Relaxed crystal structures

Cs2SO4 (P-3m1), relaxed in r2SCAN:
{"group": "P-3m1", "cell": {"a": 6.39, "c": 8.321}, "sites": [["Cs", "1a", 0, 0, 0], ["Cs", "1b", 0, 0, 0.5], ["Cs", "2d", "1/3", "2/3", 0.8085], ["S", "2d", "1/3", "2/3", 0.2815], ["O", "2d", "1/3", "2/3", 0.4581], ["O", "6i", 0.207, 0.414, 0.219]]}

Cs2SO4 (Fddd), relaxed in r2SCAN:
{"group": "Fddd", "origin": 2, "cell": {"a": 7.121, "b": 15.033, "c": 11.546}, "sites": [["S", "8a", 0.125, 0.125, 0.125], ["Cs", "16g", 0.125, 0.125, 0.4463], ["O", "32h", 0.004, 0.0683, 0.1997]]}

K2SO4 (Fddd), relaxed in r2SCAN:
{"group": "Fddd", "origin": 2, "cell": {"a": 6.456, "b": 13.712, "c": 10.612}, "sites": [["S", "8a", 0.125, 0.125, 0.125], ["K", "16g", 0.125, 0.125, 0.4429], ["O", "32h", 0.9918, 0.0632, 0.2066]]}

PbSO4 (Cmcm), relaxed in r2SCAN:
{"group": "Cmcm", "cell": {"a": 7.31, "b": 6.633, "c": 7.529}, "sites": [["Pb", "4c", 0, 0.1633, 0.25], ["S", "4c", 0, 0.6719, 0.25], ["O", "8f", 0, 0.1935, 0.5923], ["O", "8g", 0.1634, 0.5396, 0.25]]}

SnSO4 (P21/m), relaxed in r2SCAN:
{"group": "P2_1/m", "cell": {"a": 5.288, "b": 7.103, "c": 4.858, "beta": 94.11}, "sites": [["Sn", "2e", 0.1739, 0.25, 0.2297], ["S", "2e", 0.6106, 0.25, 0.7334], ["O", "2e", 0.3509, 0.25, 0.8382], ["O", "2e", 0.5683, 0.25, 0.4262], ["O", "4f", 0.7543, 0.0823, 0.8276]]}

PbSO4 (P3221), relaxed in r2SCAN:
{"group": "P3_221", "cell": {"a": 7.256, "c": 6.651}, "sites": [["Pb", "3a", 0.4673, 0, "2/3"], ["S", "3b", 0.4399, 0, "1/6"], ["O", "6c", 0.1241, 0.6192, 0.6927], ["O", "6c", 0.1423, 0.3948, 0.9579]]}
